Relaxed surfaces of Ta5Ni21Pt5Te10 (I4)

Miller indices refer to the conventional cell with roughly a = 8.5 Å, c = 19.4 Å. A slab's termination, or an adsorbate's site, needn't be the most stable one. Unless it was free, the lattice is the bulk crystal's, which may come from another functional.

A (001) slab (42 Ni, 10 Pt, 10 Ta and 20 Te atoms), relaxed in r2SCAN with the first 31 atoms held:
82
Lattice="8.529 0 0 0 8.529 0 0 0 31.7208" pbc="T T F"
Ni 4.264 0 12.649
Ni 3.421 2.597 12.611
Ni 5.932 3.421 12.611
Ni 0 4.264 12.649
Ni 2.597 5.108 12.611
Ni 5.108 5.932 12.611
Ni 6.739 0.9 12.652
Ni 0.9 1.79 12.652
Ni 7.629 6.739 12.652
Ni 1.79 7.629 12.652
Te 2.601 0.877 14.344
Te 7.652 2.601 14.344
Te 4.264 4.264 14.281
Te 0.877 5.928 14.344
Te 5.928 7.652 14.344
Pt 0 0 14.527
Te 0 0 17.222
Te 5.113 1.709 17.194
Te 1.709 3.416 17.194
Te 6.819 5.113 17.194
Te 3.416 6.819 17.194
Ni 4.264 0 18.832
Ni 6.837 0.857 18.845
Ni 0.857 1.692 18.845
Ni 3.41 2.572 18.848
Ni 5.957 3.41 18.848
Ni 0 4.264 18.832
Ni 2.572 5.119 18.848
Ni 5.119 5.957 18.848
Ni 7.672 6.837 18.845
Ni 1.692 7.672 18.845
Te 2.557 0.845 7.458
Te 7.684 2.557 7.458
Te 4.264 4.264 7.458
Te 0.845 5.972 7.458
Te 5.972 7.684 7.458
Ni 4.264 0 9.089
Ni 6.838 0.857 9.105
Ni 0.857 1.691 9.105
Ni 3.414 2.581 9.107
Ni 5.948 3.414 9.107
Ni 0 4.264 9.089
Ni 2.581 5.115 9.107
Ni 5.115 5.948 9.107
Ni 7.672 6.838 9.105
Ni 1.691 7.672 9.105
Ta 0 0 10.936
Pt 2.567 0.842 10.875
Ta 5.103 1.758 10.859
Pt 7.687 2.567 10.875
Ta 1.758 3.426 10.859
Ni 4.264 4.264 10.851
Ta 6.771 5.103 10.859
Pt 0.842 5.962 10.875
Ta 3.426 6.771 10.859
Pt 5.962 7.687 10.875
Ni 0 0 20.591
Ta 2.499 0.828 20.584
Pt 5.102 1.704 20.623
Ta 7.701 2.499 20.584
Pt 1.704 3.427 20.623
Pt 6.825 5.102 20.623
Ta 0.828 6.029 20.584
Pt 3.427 6.825 20.623
Ta 6.029 7.701 20.584
Ta 4.264 4.264 20.766
Ni 4.264 0 22.398
Ni 6.86 0.821 22.357
Ni 0.821 1.669 22.357
Ni 3.294 2.351 22.392
Ni 6.178 3.294 22.392
Ni 0 4.264 22.398
Ni 2.351 5.235 22.392
Ni 5.235 6.178 22.392
Ni 7.708 6.86 22.357
Ni 1.669 7.708 22.357
Pt 4.264 4.264 23.85
Te 0 0 24.026
Te 5.132 1.675 24.083
Te 1.675 3.397 24.083
Te 6.854 5.132 24.083
Te 3.397 6.854 24.083

A (301) slab (84 Ni, 20 Pt, 20 Ta and 40 Te atoms), relaxed in r2SCAN with the first 64 atoms held:
164
Lattice="8.529 0 0 -4.2645 29.5417 0 0 0 25.9689" pbc="T T F"
Ta 1.759 19.745 10.834
Ni 0.857 8.113 10.89
Te 2.601 3.542 11.047
Pt 5.106 9.869 11.14
Ni -2.597 21.478 11.092
Te -0.849 16.246 11.204
Ni 0 27.756 11.156
Ta 0 0.038 11.422
Ni 0.843 11.583 11.421
Ni 3.407 17.883 11.426
Ni 4.264 1.738 11.67
Ni 6.837 7.993 11.716
Te 5.141 13.298 11.675
Pt -0.842 19.637 11.687
Te 1.709 26.012 11.759
Pt 0 3.596 11.941
Ni 3.421 21.359 11.908
Ta 2.506 9.73 11.989
Ni -2.572 27.648 12.004
Ni 6.862 11.464 12.236
Te -0.877 23.075 12.154
Pt 1.698 29.402 12.247
Te 0 6.263 12.33
Ni 0.855 17.758 12.297
Ta 5.102 19.505 12.484
Ni 1.79 1.611 12.561
Ni 4.264 7.856 12.562
Ni 0.9 21.283 12.712
Te 5.928 3.289 12.782
Ni 0 9.599 12.817
Ni 3.41 27.527 12.832
Te 2.555 16 12.892
Ni 4.264 11.38 13.076
Ni -1.692 17.637 13.126
Ta -0.838 29.255 13.152
Te 0 12.995 13.312
Ni 7.629 1.482 13.441
Ni 1.692 7.745 13.413
Pt 2.567 19.388 13.394
Te -3.416 25.766 13.447
Ta 6.023 9.488 13.647
Ni -1.79 21.155 13.593
Ni 0.857 27.398 13.703
Ni 1.667 11.221 13.905
Te 2.601 22.826 13.86
Te 3.416 5.989 14.017
Ni 4.264 17.498 13.969
Pt -3.423 29.153 13.954
Ni 5.108 1.325 14.234
Ni -0.857 7.625 14.239
Ta 0 19.322 14.235
Te 0.877 3.04 14.489
Pt 3.423 9.379 14.5
Ni 4.264 21.022 14.483
Ni -1.692 27.277 14.529
Te 5.974 15.755 14.572
Ni -0.843 11.102 14.721
Ni 1.692 17.39 14.817
Pt 0 22.88 14.754
Ta 2.506 29.014 14.802
Ni 2.597 1.207 15.049
Te 3.388 12.817 14.967
Ni 5.119 7.5 15.11
Pt -2.567 19.145 15.06
Te 4.243 0.83 6.883
Te -0.787 18.132 7.348
Te 6.629 12.942 7.438
Ni -0.007 2.14 7.605
Ni 2.66 9.124 7.58
Pt 6.843 10.316 7.832
Ni 2.401 11.595 7.803
Ta 3.701 20.149 7.801
Ni 1.389 28.501 7.804
Ni -1.272 21.906 7.952
Te 3.324 27.012 8.083
Ta 1.723 0.557 8.185
Te 0.902 22.946 8.174
Ni 5.168 18.329 8.268
Pt 0.943 20.091 8.323
Ni 5.891 2.083 8.382
Ni -0.183 8.458 8.491
Te 1.756 6.967 8.63
Ta 4.403 10.456 8.637
Pt 4.276 13.137 8.608
Ni -0.865 28.246 8.624
Ni 5.068 21.797 8.709
Pt 7.699 0.233 8.895
Ni -0.011 11.953 8.887
Ni 2.677 18.275 8.956
Ni 3.461 2.068 9.173
Te 7.569 3.79 9.204
Ni 5.992 8.391 9.185
Ta -1.79 20.016 9.173
Te 4.192 16.361 9.429
Ni 2.642 21.656 9.415
Ni -3.335 28.026 9.439
Pt 1.647 10.104 9.547
Te 1.764 13.478 9.569
Ta 5.107 0.23 9.752
Ni 0.036 18.085 9.766
Ni 0.884 2.025 9.927
Ni 3.456 8.299 9.944
Ni 6.198 11.967 9.873
Te -1.652 26.275 9.943
Ni 4.284 19.822 10.122
Ni 0.007 21.655 10.24
Ta -0.849 9.961 10.313
Ni 2.555 27.861 10.331
Te 4.217 23.301 10.481
Te 5.126 6.52 10.555
Pt 2.545 0.093 10.655
Ni 3.352 11.771 10.672
Ni 5.919 17.955 10.664
Ni 6.765 1.885 10.78
Te 0.014 25.507 15.128
Ta 0.822 9.279 15.294
Ni 1.747 20.907 15.332
Ni 4.267 27.115 15.402
Ni -0.03 28.902 15.545
Ni 5.068 11.008 15.627
Ni -0.862 17.299 15.56
Te -2.613 22.606 15.645
Ni 2.412 7.369 15.818
Ni -0.01 1.117 15.911
Te 6.798 5.744 16.027
Ta 3.401 19.044 15.978
Pt 6.873 9.147 16.088
Te 4.34 2.818 16.203
Ni 1.614 27.085 16.2
Ni 2.387 11.001 16.297
Ni -0.944 20.748 16.267
Ni 5.08 17.134 16.442
Ta -2.531 28.775 16.431
Ni 5.874 0.93 16.678
Ni 0.067 7.334 16.759
Pt 0.765 18.887 16.758
Ni 4.288 6.165 16.939
Te 0.823 15.894 16.859
Ni -0.884 26.966 16.921
Ni 5.086 20.692 16.99
Ta 4.24 8.787 17.09
Ni -0.07 10.858 17.158
Pt 3.277 28.649 17.336
Ni 3.395 0.899 17.41
Ni 2.823 17.158 17.386
Te 0.806 22.079 17.398
Te 3.368 25.747 17.373
Te 6.354 12.225 17.459
Ta -1.958 18.777 17.546
Ni 2.797 20.658 17.642
Ni 6.162 7.476 17.74
Pt 1.704 9.008 17.819
Ni -1.372 16.519 17.854
Ni -3.119 26.937 17.874
Ta 0.577 28.58 17.939
Te 2.137 6.417 18.152
Ni 6.178 9.841 18.289
Pt 3.985 11.082 18.257
Ni 4.251 18.933 18.321
Te 0.684 1.074 18.414
Ni -1.893 28.807 18.813
Te 1.498 11.372 18.992
Te 4.921 16.653 18.995
Te -0.89 26.668 19.458

A (321) slab (105 Ni, 25 Pt, 25 Ta and 50 Te atoms), relaxed in r2SCAN with the first 74 atoms held:
205
Lattice="11.4594 0 0 -4.4102 26.3403 0 0 0 26.4859" pbc="T T F"
Ni 3.705 14.967 11.217
Te 7.405 12.198 11.268
Pt 0.017 17.684 11.285
Ni 7.754 20.406 11.281
Te 4.145 23.21 11.332
Ni 9.45 5.469 11.4
Ni 1.99 10.865 11.526
Ta 5.704 8.151 11.556
Te 2.993 19.421 11.693
Ni 7.012 24.937 11.738
Ni 7.712 1.34 11.775
Te 4.091 4.116 11.797
Ni -0.741 22.299 11.764
Ta 1.288 15.393 11.922
Ni 5.018 12.689 11.955
Ni -2.446 18.149 11.991
Ni 10.783 3.082 12.147
Te 2.881 0.355 12.152
Pt 7.002 5.876 12.197
Ni 3.277 8.587 12.236
Te -0.355 11.384 12.273
Ta -3.195 22.715 12.427
Ni 0.591 19.913 12.51
Ni 4.577 25.399 12.453
Te 9.926 7.694 12.625
Ni 6.266 10.372 12.684
Pt 2.564 13.128 12.68
Ni -1.184 15.857 12.7
Te 6.661 18.651 12.732
Ni 0.527 0.836 12.863
Ta 8.318 3.631 12.922
Ni 4.537 6.328 12.95
Te 5.514 14.917 13.05
Ni 1.844 17.681 13.129
Pt -1.894 20.416 13.151
Ni 5.836 23.14 13.167
Te 2.215 25.919 13.208
Pt -0.084 5.473 13.355
Ni 7.507 8.147 13.386
Ta 3.839 10.813 13.4
Ni 0.105 13.581 13.412
Pt 9.539 1.327 13.633
Ni 5.817 4.049 13.629
Te 1.057 22.182 13.616
Ni -2.642 24.951 13.565
Te 2.208 6.853 13.68
Ni 3.102 15.452 13.748
Ta -0.644 18.135 13.905
Ni 7.102 20.849 13.874
Te 1.055 3.065 14.042
Ni 8.78 5.943 14.112
Ni 5.074 8.581 14.086
Ni 1.364 11.323 14.123
Te -2.256 14.1 14.145
Ni 7.076 1.792 14.339
Ni -1.33 22.673 14.303
Ta 6.4 25.377 14.27
Te 7.993 10.339 14.5
Ni 4.435 13.066 14.495
Pt 0.654 15.86 14.545
Ni -3.07 18.57 14.584
Te 4.757 21.367 14.621
Ta 6.327 6.359 14.775
Ni 2.639 9.042 14.801
Ni 10.113 3.556 14.859
Te 3.578 17.678 14.973
Ni -0.082 20.356 15.032
Pt -3.784 23.112 15.028
Ni 3.928 25.841 15.048
Te 4.723 2.295 15.08
Ni 5.638 10.819 15.211
Ta 1.97 13.614 15.27
Ni -1.811 16.312 15.298
Te -0.833 24.901 15.398
Te 10.193 5.48 6.504
Te -2.602 18.221 7.107
Ni 7.94 5.024 7.281
Te 6.278 13.325 7.278
Te 0.966 2.159 7.378
Te 5.43 24.331 7.473
Pt 3.851 12.19 7.59
Ni 7.371 9.479 7.686
Ni 0.568 15.062 7.744
Te 5.472 5.207 7.778
Te 1.657 20.881 7.821
Ta 9.533 3.023 7.859
Pt -0.569 19.533 8.041
Ni 2.7 16.349 8.055
Ni 8.721 7.182 8.221
Ni 6.961 22.45 8.216
Ni -2.496 26.297 8.246
Ni 1.483 12.588 8.337
Ta 5.161 10.109 8.386
Pt 10.732 0.427 8.472
Ni 7.069 3.195 8.558
Pt 8.121 11.82 8.559
Te -0.916 13.227 8.713
Ta 0.595 17.256 8.733
Ni -1.447 24.141 8.678
Ni 4.38 14.414 8.76
Ni -3.077 19.958 8.83
Pt 6.25 7.657 8.924
Ni 2.658 10.424 8.937
Ni 10.049 5.111 8.992
Ni 8.373 1.015 9.132
Te 9.382 9.432 9.186
Ni -0.092 21.851 9.276
Ta -3.799 24.553 9.278
Te 6.037 20.458 9.397
Ni 5.661 12.299 9.513
Te 4.719 16.698 9.545
Ni -1.87 17.728 9.454
Ni -0.108 2.681 9.624
Ni 1.921 14.835 9.582
Ta 7.647 5.464 9.652
Ni 3.924 8.221 9.685
Te 6.029 1.336 9.816
Ni 1.266 19.52 9.894
Pt -2.548 22.232 9.881
Ni 5.15 24.969 9.931
Ni -0.541 15.424 10.04
Ta 3.146 12.688 10.06
Ni 6.948 9.916 10.159
Ni 5.163 5.817 10.343
Te 1.566 8.65 10.268
Te 0.456 24.089 10.27
Ni 1.111 0.427 10.432
Pt 8.914 3.167 10.392
Ni 2.432 17.215 10.46
Ta -1.213 19.996 10.56
Te 0.454 4.906 10.688
Ni 6.457 22.668 10.666
Ni 8.217 7.734 10.759
Ni 0.668 13.134 10.805
Te 8.556 15.938 10.822
Pt 4.45 10.431 10.882
Ta 10.169 0.827 11.021
Ni 6.46 3.56 11.11
Pt 1.9 21.877 11.061
Ni -1.99 24.526 11.076
Pt 7.637 4.068 15.424
Ni -0.055 1.349 15.509
Ni 3.879 6.76 15.514
Te 0.203 9.626 15.605
Ni 5.166 23.635 15.605
Ni 1.199 18.197 15.684
Pt 4.994 15.424 15.775
Ta -2.479 20.789 15.76
Ni 6.859 8.603 15.928
Pt 3.214 11.3 15.904
Ni -0.525 14.07 16.031
Te -0.922 5.854 16.066
Te 7.253 16.829 16.091
Ni -3.22 25.406 16.09
Ta 8.868 1.81 16.25
Ni 5.168 4.522 16.177
Ni -1.243 18.574 16.338
Ni 2.451 15.921 16.393
Ni 6.573 21.13 16.367
Te 6.208 13.038 16.451
Ni 8.166 6.339 16.59
Ta 4.432 8.976 16.572
Ni 0.812 11.801 16.667
Pt 5.764 25.847 16.748
Ni -1.85 23.016 16.778
Ni 6.419 2.233 16.927
Te 1.713 20.397 16.924
Te 2.908 24.144 16.87
Ta 0.053 16.432 17.107
Te 2.857 5.108 17.201
Ni 3.809 13.441 17.228
Ni 7.805 18.976 17.166
Ni 2.033 9.452 17.322
Ni 9.488 3.987 17.362
Pt 5.782 6.724 17.4
Ni 4.594 22.198 17.454
Ni -0.648 20.782 17.552
Ta 6.874 23.478 17.645
Ni 7.923 0.136 17.716
Ni 5.034 11.229 17.727
Te 1.376 1.072 17.751
Ni -2.383 16.753 17.763
Ta 7.095 4.444 17.934
Pt 1.382 13.966 17.853
Ni 3.28 7.381 18.001
Ni 10.43 1.709 18.072
Ni 0.598 18.596 18.23
Pt -3.054 21.197 18.325
Ta 2.613 11.578 18.417
Te 4.002 15.612 18.416
Ni 4.813 24.387 18.492
Ni 8.24 2.371 18.644
Ni 4.802 4.529 18.641
Te 6.499 9.189 18.587
Te -1.27 14.39 18.614
Pt -2.517 24.779 18.557
Ta -1.709 18.842 18.711
Te 5.896 20.512 18.719
Ni 1.768 16.539 18.772
Ni 4.04 9.456 18.982
Ni 6.709 25.763 18.96
Te -1.118 22.711 19.283
Ni -0.538 16.807 19.417
Te 5.885 2.43 19.499
Te 1.762 9.338 19.856

A (112) slab (63 Ni, 15 Pt, 15 Ta and 30 Te atoms), relaxed in r2SCAN with the first 70 atoms held:
123
Lattice="11.4594 0 0 0 12.0618 0 0 0 31.9017" pbc="T T F"
Ni 9.44 1.775 11.687
Ni 9.45 7.933 11.749
Ni 5.164 3.015 11.902
Ni 5.164 9.046 11.902
Te 11.167 0 12.071
Pt 11.376 6.031 12.2
Ta 7.013 1.179 12.28
Pt 7.002 7.251 12.328
Te 2.819 2.407 12.578
Ni 8.812 11.479 12.702
Ni 8.78 5.402 12.831
Ni 4.538 0.592 12.943
Ni 4.537 6.621 12.94
Te 10.579 3.572 13.141
Ta 6.327 4.852 13.388
Pt 6.365 10.842 13.357
Te 2.208 6.031 13.618
Ni 8.192 3.015 13.776
Ni 8.192 9.046 13.776
Ni 3.899 4.228 13.971
Ni 3.902 10.261 13.971
Te 9.926 7.25 14.195
Pt 5.738 2.41 14.369
Ta 5.704 8.395 14.395
Te 1.549 9.655 14.63
Ni 7.609 0.629 14.724
Ni 7.507 6.613 14.811
Ni 3.279 1.801 14.978
Ni 3.277 7.834 14.975
Te 9.341 10.842 15.141
Ta 5.144 0 15.436
Ni 5.074 6.031 15.393
Te 0.917 1.206 15.651
Ni 6.879 4.255 15.825
Ni 6.939 10.16 15.807
Ni 2.639 5.441 16.006
Ni 2.643 11.47 16.005
Te 8.688 2.459 16.195
Ta 4.462 3.667 16.401
Pt 4.454 9.651 16.444
Te 0.277 4.824 16.685
Ni 6.266 7.806 16.816
Ni 6.276 1.902 16.877
Ni 1.99 3.015 17.03
Ni 1.99 9.046 17.03
Te 7.993 6.031 17.199
Pt 8.202 0 17.328
Ta 3.839 7.21 17.409
Pt 3.828 1.22 17.456
Te 11.105 8.438 17.706
Ni 5.638 5.448 17.83
Ni 5.606 11.433 17.959
Ni 1.363 0.59 18.068
Ni 1.364 6.623 18.071
Te 7.405 9.602 18.269
Pt 3.191 4.811 18.485
Ta 3.153 10.882 18.516
Te 10.493 0 18.747
Ni 5.018 3.015 18.904
Ni 5.018 9.046 18.904
Ni 0.728 4.23 19.099
Ni 0.725 10.259 19.099
Te 6.752 1.219 19.324
Ta 2.53 2.364 19.523
Pt 2.564 8.441 19.497
Te 9.835 3.624 19.758
Ni 4.333 0.583 19.939
Ni 4.435 6.66 19.852
Ni 0.104 1.803 20.103
Ni 0.105 7.832 20.106
Te 7.833 6.456 7.602
Ni 7.618 0.51 8.086
Ni 9.425 4.673 8.381
Te 5.277 11.905 8.404
Ta 9.342 11.028 8.512
Te 11.356 3.069 8.675
Ni 7.074 4.258 8.91
Ni 7.083 10.235 8.891
Pt 8.975 8.491 9.192
Ta 8.741 2.361 9.257
Te 4.72 3.667 9.471
Ni 10.557 0.674 9.72
Ni 10.6 6.38 9.688
Ni 6.548 7.771 9.81
Ni 6.344 1.773 9.85
Ta 8.381 5.971 10.346
Ni 8.233 0.018 10.387
Te 4.172 7.273 10.442
Ni 10.119 4.111 10.707
Te 0.311 8.283 10.667
Ni 10.098 10.289 10.686
Ni 5.813 5.439 10.911
Ni 5.823 11.449 10.862
Ta 7.655 9.646 11.218
Pt 7.604 3.598 11.353
Te 3.452 10.846 11.574
Te 6.122 4.834 20.345
Ni 1.947 0.037 20.46
Ta 2.001 6.059 20.67
Ni 3.806 4.037 20.923
Ni 3.745 10.305 20.916
Ni 10.923 11.531 21.05
Ni 11.038 5.383 21.07
Te 5.499 8.451 21.363
Pt 1.321 3.616 21.489
Ta 1.277 9.738 21.561
Te 9.512 7.086 21.945
Ni 10.397 9.342 21.88
Ni 3.175 1.768 21.976
Ni 3.087 8.09 22.02
Ni 10.475 2.814 22.113
Pt 4.55 6.038 22.384
Te 4.842 12.036 22.363
Ta 0.778 1.136 22.487
Pt 0.653 7.306 22.554
Te 9.446 0.555 22.878
Ni 2.522 11.471 22.94
Ni 2.148 5.309 23.15
Te 4.089 3.618 23.55
Pt 0.1 10.983 23.55
Ni 1.708 2.93 23.789
Ni 1.878 9.317 23.88
Te 3.049 7.228 24.447

A (112) slab (84 Ni, 20 Pt, 20 Ta and 40 Te atoms), relaxed in r2SCAN with the first 68 atoms held:
164
Lattice="11.4594 0 0 0 12.0618 0 0 0 37.0298" pbc="T T F"
Pt 5.738 2.41 14.369
Ta 5.704 8.395 14.395
Te 1.549 9.655 14.63
Ni 7.609 0.629 14.724
Ni 7.507 6.613 14.811
Ni 3.279 1.801 14.978
Ni 3.277 7.834 14.975
Te 9.341 10.842 15.141
Ta 5.144 0 15.436
Ni 5.074 6.031 15.393
Te 0.917 1.206 15.651
Ni 6.879 4.255 15.825
Ni 6.939 10.16 15.807
Ni 2.639 5.441 16.006
Ni 2.643 11.47 16.005
Te 8.688 2.459 16.195
Ta 4.462 3.667 16.401
Pt 4.454 9.651 16.444
Te 0.277 4.824 16.685
Ni 6.266 7.806 16.816
Ni 6.276 1.902 16.877
Ni 1.99 3.015 17.03
Ni 1.99 9.046 17.03
Te 7.993 6.031 17.199
Pt 8.202 0 17.328
Ta 3.839 7.21 17.409
Pt 3.828 1.22 17.456
Te 11.105 8.438 17.706
Ni 5.638 5.448 17.83
Ni 5.606 11.433 17.959
Ni 1.363 0.59 18.068
Ni 1.364 6.623 18.071
Te 7.405 9.602 18.269
Pt 3.191 4.811 18.485
Ta 3.153 10.882 18.516
Te 10.493 0 18.747
Ni 5.018 3.015 18.904
Ni 5.018 9.046 18.904
Ni 0.728 4.23 19.099
Ni 0.725 10.259 19.099
Te 6.752 1.219 19.324
Ta 2.53 2.364 19.523
Pt 2.564 8.441 19.497
Te 9.835 3.624 19.758
Ni 4.333 0.583 19.939
Ni 4.435 6.66 19.852
Ni 0.104 1.803 20.103
Ni 0.105 7.832 20.106
Te 6.167 4.811 20.269
Ni 1.9 0 20.521
Ta 1.97 6.031 20.564
Te 9.203 7.237 20.779
Ni 3.765 4.129 20.935
Ni 3.705 10.286 20.953
Ni 10.928 5.439 21.134
Ni 10.925 11.471 21.134
Te 5.514 8.49 21.324
Ta 1.288 9.697 21.529
Pt 1.28 3.621 21.572
Te 8.562 10.855 21.814
Ni 3.092 1.775 21.944
Ni 3.102 7.933 22.005
Ni 10.276 3.015 22.158
Ni 10.276 9.046 22.158
Te 4.819 0 22.327
Ta 0.665 1.179 22.537
Pt 5.028 6.031 22.456
Pt 0.654 7.251 22.584
Te 7.847 6.464 7.643
Ni 7.622 0.514 8.126
Ni 9.422 4.655 8.408
Te 5.29 11.888 8.414
Ta 9.365 11.061 8.553
Te 11.356 3.061 8.701
Ni 7.079 4.256 8.944
Ni 7.117 10.231 8.907
Pt 9.026 8.502 9.22
Ta 8.734 2.36 9.305
Te 4.72 3.664 9.475
Ni 10.622 6.356 9.677
Ni 10.564 0.717 9.779
Ni 6.596 7.754 9.813
Ni 6.336 1.767 9.882
Ni 8.249 0.03 10.436
Ta 8.415 5.96 10.383
Te 4.201 7.28 10.399
Te 0.313 8.295 10.616
Ni 10.121 4.092 10.737
Ni 10.127 10.31 10.718
Ni 5.819 5.442 10.914
Ni 5.843 11.439 10.866
Ta 7.692 9.641 11.231
Pt 7.59 3.595 11.391
Te 3.48 10.819 11.568
Ni 9.408 1.794 11.8
Ni 9.487 7.924 11.776
Ni 5.231 9.033 11.846
Ni 5.123 3.013 11.902
Te 11.219 0.016 12.083
Pt 11.365 6.063 12.191
Ta 6.984 1.174 12.32
Pt 7.024 7.231 12.351
Te 2.795 2.402 12.589
Ni 8.832 11.463 12.736
Ni 8.802 5.376 12.87
Ni 4.539 6.651 12.907
Ni 4.52 0.583 12.95
Te 10.648 3.615 13.167
Ta 6.307 4.862 13.39
Pt 6.369 10.825 13.355
Te 2.194 6.047 13.569
Ni 8.207 3.016 13.812
Ni 8.194 9.043 13.794
Ni 3.887 4.239 13.963
Ni 3.901 10.26 13.974
Te 9.916 7.271 14.215
Te 7.923 2.356 22.887
Ni 2.483 11.461 22.965
Ni 2.448 5.409 23.086
Ni 9.66 0.58 23.245
Ni 9.652 6.611 23.152
Te 4.251 3.558 23.409
Pt 0.04 10.849 23.619
Ta 11.457 4.849 23.65
Te 7.317 6.024 23.776
Ni 1.883 3.026 24.041
Ni 1.881 9.049 24.022
Ni 8.995 4.223 24.209
Ni 9.02 10.306 24.209
Te 3.609 7.267 24.465
Pt 10.888 2.424 24.596
Ta 10.826 8.402 24.648
Ni 1.334 0.665 24.907
Te 6.663 9.715 24.958
Ni 1.206 6.632 25.072
Ni 8.404 7.837 25.138
Ni 8.428 1.759 25.238
Ni 10.249 6.07 25.549
Te 2.963 10.868 25.477
Ta 10.347 0.038 25.812
Ni 0.599 4.291 26.039
Ni 0.653 10.044 26.047
Ni 7.743 5.486 26.094
Ni 7.892 11.468 26.219
Te 2.355 2.429 26.489
Pt 9.607 9.651 26.589
Ta 9.582 3.724 26.658
Ni 7.231 3.265 26.887
Ni 11.406 2.1 27.138
Ni 11.457 7.795 27.089
Ni 7.315 8.824 27.236
Te 6.39 1.01 27.33
Pt 1.351 0.015 27.457
Te 1.679 6.019 27.501
Ta 9.056 7.15 27.544
Pt 8.988 1.306 27.69
Te 6.251 6.562 27.914
Ni 10.808 5.452 28.048
Ni 10.432 11.324 28.283
Pt 8.363 4.949 28.612
Te 0.88 9.648 28.675
Ni 9.955 8.927 28.886
Ni 10.167 3.315 28.991
Te 11.329 1.21 29.55

A (110) slab (42 Ni, 10 Pt, 10 Ta and 20 Te atoms), relaxed in r2SCAN with the first 32 atoms held:
82
Lattice="11.4594 0 0 -5.1116 10.2563 0 0 0 27.5668" pbc="T T F"
Ta 1.901 3.135 11.645
Te 7.989 6.349 11.685
Pt 5.064 8.216 11.685
Te 2.154 10.022 11.672
Ni 4.328 3.728 12.241
Ni 9.627 0.438 12.266
Ni 1.34 5.569 12.268
Ni -3.947 8.795 12.368
Ta 3.766 6.149 12.83
Pt 0.627 1.047 12.876
Te 9.167 2.838 12.872
Te -1.535 9.477 12.925
Ni 3.081 1.64 13.481
Ni 0.052 3.514 13.481
Ni 6.255 6.768 13.481
Ni 3.226 8.642 13.481
Te 5.467 2.275 14.037
Pt 2.517 4.1 14.086
Te -0.388 5.914 14.089
Ta 5.699 9.271 14.132
Ni 5.001 4.737 14.594
Ni 10.247 1.445 14.693
Ni 1.964 6.573 14.696
Ni -3.344 9.847 14.721
Ta 1.216 2.028 15.317
Te 7.403 5.403 15.277
Pt 4.427 7.187 15.277
Te 1.513 8.987 15.29
Ni 3.669 2.585 15.867
Ni 0.705 4.538 15.904
Ni 6.875 7.842 15.914
Ni 3.876 9.666 15.906
Te 6.9 7.488 7.502
Ni 2.95 1.87 7.627
Te 2.94 8.753 7.671
Ni 5.563 9.429 8.239
Ta 2.633 4.17 8.338
Ni -3.486 9.831 8.7
Te 9.984 1.682 8.752
Ni 2.159 6.566 8.799
Ni 4.876 4.753 8.852
Te 4.095 0.156 9.04
Ta 4.595 7.164 9.236
Pt 1.161 2.131 9.251
Ni 3.709 2.648 9.909
Ni 0.814 4.585 9.909
Ni 3.845 9.698 9.907
Ni 6.949 7.858 9.953
Te 0.226 6.904 10.345
Te 6.101 3.324 10.452
Pt -1.986 8.347 10.48
Ta -5.075 10.242 10.5
Ni 3.203 5.172 10.562
Ni 2.485 0.66 11.065
Ni -0.594 2.489 11.083
Ni 5.61 5.736 11.091
Ni 2.621 7.597 11.073
Ni -0.005 0.062 16.395
Te 8.513 1.793 16.543
Pt 6.29 3.165 16.464
Ta 3.21 5.154 16.521
Te -2.217 8.443 16.548
Ni 2.444 0.579 17.037
Ni -0.617 2.507 17.04
Ni 5.695 5.755 17.109
Ni 2.546 7.601 17.113
Pt 1.928 3.038 17.66
Te -1.055 4.937 17.721
Ta 5.075 8.25 17.684
Te 4.767 1.296 17.788
Ni 9.671 0.461 18.216
Ni 4.322 3.68 18.181
Ni 1.356 5.46 18.183
Ni -3.954 8.906 18.197
Ta 0.551 1.019 18.669
Pt 3.813 6.166 18.871
Ni 0.11 3.356 19.251
Ni 6.397 7.096 19.298
Ni 3.429 8.899 19.281
Te 6.104 4.709 19.489
Te 1.509 7.466 19.571
Pt 5.797 9.429 19.982
